Relaxed structures: amorphous Ta62Al38 oxide

A learned potential made each cell by melting and quenching, and DFT then relaxed it at 0 K.

A cell of the glass, with its volume free (Al12O68Ta20), relaxed in r2SCAN+rVV10:
100
Lattice="10.7549 0 0 0 10.7549 0 0 0 10.7549" pbc="T T T"
O 4.572 5.932 0.009
O 7.761 5.89 0.126
O 5.103 0.885 0.23
Al 9.806 3.358 0.17
O 10.246 7.322 0.199
Al 1.185 1.341 0.515
Al 5.275 7.428 0.533
O 9.857 9.904 0.751
Ta 6.448 2.273 0.873
O 2.56 2.416 0.947
O 7.99 3.511 1.052
O 7.677 0.781 1.169
Ta 0.958 6.447 1.227
O 4.862 3.346 1.333
O 10.649 4.605 1.296
O 1.785 8.164 1.312
O 10.47 1.975 1.447
Al 7.527 5.199 1.774
O 6.41 6.848 1.83
O 4.423 8.433 1.758
O 2.621 5.434 1.913
O 1.447 0.269 2.054
Ta 8.657 10.166 2.115
Ta 3.148 3.698 2.251
Ta 2.797 9.559 2.256
O 6.752 9.641 2.728
O 4.084 0.116 2.823
O 9.131 8.379 2.848
O 6.201 1.876 2.974
O 8.851 5.36 2.976
O 1.358 3.312 3.128
Al 10.554 4.499 3.097
O 6.43 4.573 3.079
O 0.311 6.391 3.075
Ta 0.297 1.557 3.265
Ta 5.935 7.892 3.366
O 9.664 0.235 3.457
Ta 5.722 0.267 3.936
O 3.992 3.387 3.922
O 2.373 9.003 3.94
O 9.802 2.854 3.999
Ta 9.293 6.967 4.054
Ta 5.895 3.394 4.324
O 4.681 6.775 4.255
O 7.382 7.37 4.385
O 5.029 9.238 4.607
O 1.484 1.121 4.783
O 7.262 0.045 4.996
O 10.725 4.785 4.974
O 7.491 2.773 5.141
O 2.678 5.431 5.24
Al 3.424 9.075 5.331
O 4.979 1.362 5.409
O 8.451 5.346 5.579
O 10.007 7.674 5.615
Ta 9.103 3.547 5.814
O 5.691 4.663 5.865
Ta 4.314 6.068 6
Ta 1.327 4.573 6.274
Ta 2.522 1.311 6.351
O 3.222 7.74 6.431
O 3.524 10.423 6.42
O 2.618 3.188 6.501
Al 7.924 0.288 6.566
O 9.241 1.482 6.733
Al 7.181 5.512 6.822
O 5.97 6.921 6.946
O 1.011 9.267 6.875
Al 10.04 8.759 6.985
Al 5.176 0.493 7.11
O 10.64 3.43 7.112
O 8.434 9.438 7.136
O 7.773 3.915 7.453
O 1.133 5.975 7.484
O 5.839 9.662 7.489
O 1.264 1.115 7.61
O 6.764 1.232 7.553
O 3.757 5.533 7.761
Ta 1.736 7.769 7.792
O 8.052 6.566 8.031
O 4.018 1.392 8.117
Ta 6.827 8.291 8.257
Ta 10.308 1.544 8.452
Al 7.299 2.608 8.53
O 10.528 7.926 8.558
O 10.174 10.545 8.993
O 2.814 7.71 9.233
O 8.778 2.258 9.44
O 3.361 3.605 9.599
O 9.779 4.675 9.617
Ta 3.266 5.456 9.594
O 8.245 8.487 9.639
Ta 9.056 6.33 9.695
O 5.732 8.058 9.724
O 6.145 2.844 9.803
O 0.443 2.381 9.948
Ta 3.757 1.73 10.014
Al 9.887 9.044 9.969
O 2.377 0.473 10.22
O 1.554 5.692 10.292

A cell of the glass, with its volume free (Al12O68Ta20), relaxed in r2SCAN+rVV10:
100
Lattice="11.1924 0 0 0 11.1924 0 0 0 11.1924" pbc="T T T"
O 8.776 4.233 0.04
Al 9.922 2.78 0.121
Ta 10.186 8.511 0.311
O 3.073 9.497 0.314
O 7.034 0.347 0.55
O 2.398 6.648 0.464
Ta 6.831 4.792 0.669
Al 1.975 1.865 0.918
O 0.365 2.711 0.911
O 5.176 5.771 1.266
O 0.513 8.478 1.449
O 8.763 8.422 1.506
O 9.186 2.227 1.67
O 2.159 0.378 1.759
O 0.305 5.476 1.944
O 2.515 3.223 1.984
Ta 1.513 6.913 2.106
Al 6.596 0.038 2.242
Al 0.83 3.85 2.225
Ta 3.204 10.088 2.186
O 4.937 10.672 2.316
O 7.451 4.505 2.449
O 3.437 8.001 2.462
Al 7.818 8.342 2.946
Ta 8.166 2.858 3.014
O 2.776 5.605 3.041
O 6.265 7.537 3.073
O 6.919 1.497 3.205
Ta 4.643 6.663 3.266
O 7.457 10.053 3.361
O 4.281 2.087 3.656
Ta 3.368 3.815 3.683
O 4.999 4.745 3.666
O 1.157 7.588 3.924
O 2.383 9.997 3.901
O 0.991 3.628 3.996
O 8.796 7.478 4.107
O 9.272 3.3 4.384
O 4.106 6.989 5.042
O 10.802 9.736 5.032
Al 7.289 10.418 5.104
Ta 1.33 8.969 5.175
O 5.9 0.226 5.288
O 10.872 1.556 5.408
Ta 4.897 1.747 5.417
O 10.548 5.447 5.434
Ta 10.952 3.51 5.537
O 3.452 3.541 5.556
Ta 9.062 6.519 5.631
O 7.62 5.333 5.921
O 8.657 10.98 6.089
O 6.263 2.874 6.234
O 7.099 9.038 6.177
O 3.244 9.187 6.208
O 3.564 0.97 6.377
Ta 10.601 11.183 6.367
O 1.15 7.724 6.652
O 1.251 10.64 6.66
O 1.02 3.56 6.874
Ta 3.576 7.366 6.904
O 9.411 3.445 7.015
O 9.331 7.752 6.988
Al 2.695 3.966 7.098
Al 2.956 10.714 7.06
Ta 7.395 3.952 7.296
O 2.905 5.67 7.278
O 5.328 7.312 7.471
Ta 8.263 9.304 7.627
O 10.07 9.991 8.015
O 10.626 1.111 8.059
O 3.59 2.996 8.199
O 6.027 4.767 8.363
O 8.358 5.523 8.422
Al 0.944 7.39 8.396
Al 9.685 2.485 8.531
O 7.856 2.584 8.703
O 11.189 5.962 8.669
O 2.653 7.963 8.668
O 3.278 10.537 8.738
O 7.593 10.811 8.79
O 7.482 8.161 8.901
Ta 6.32 6.644 9.014
O 5.585 1.421 9.444
Al 10.453 11.11 9.485
O 10.52 3.567 9.682
Ta 9.738 5.358 9.666
O 0.51 8.437 9.799
Ta 4.3 2.873 9.886
Ta 2.16 9.606 9.9
Ta 7.294 0.979 9.986
O 4.894 7.102 10.064
O 0.92 11.012 10.107
O 9.388 1.392 10.226
O 3.8 4.575 10.418
O 9.637 10.029 10.641
O 7.221 6.173 10.693
O 3.055 1.872 10.774
O 9.858 6.778 10.861
O 6.055 3.305 11.11
Al 3.957 6.116 11.163
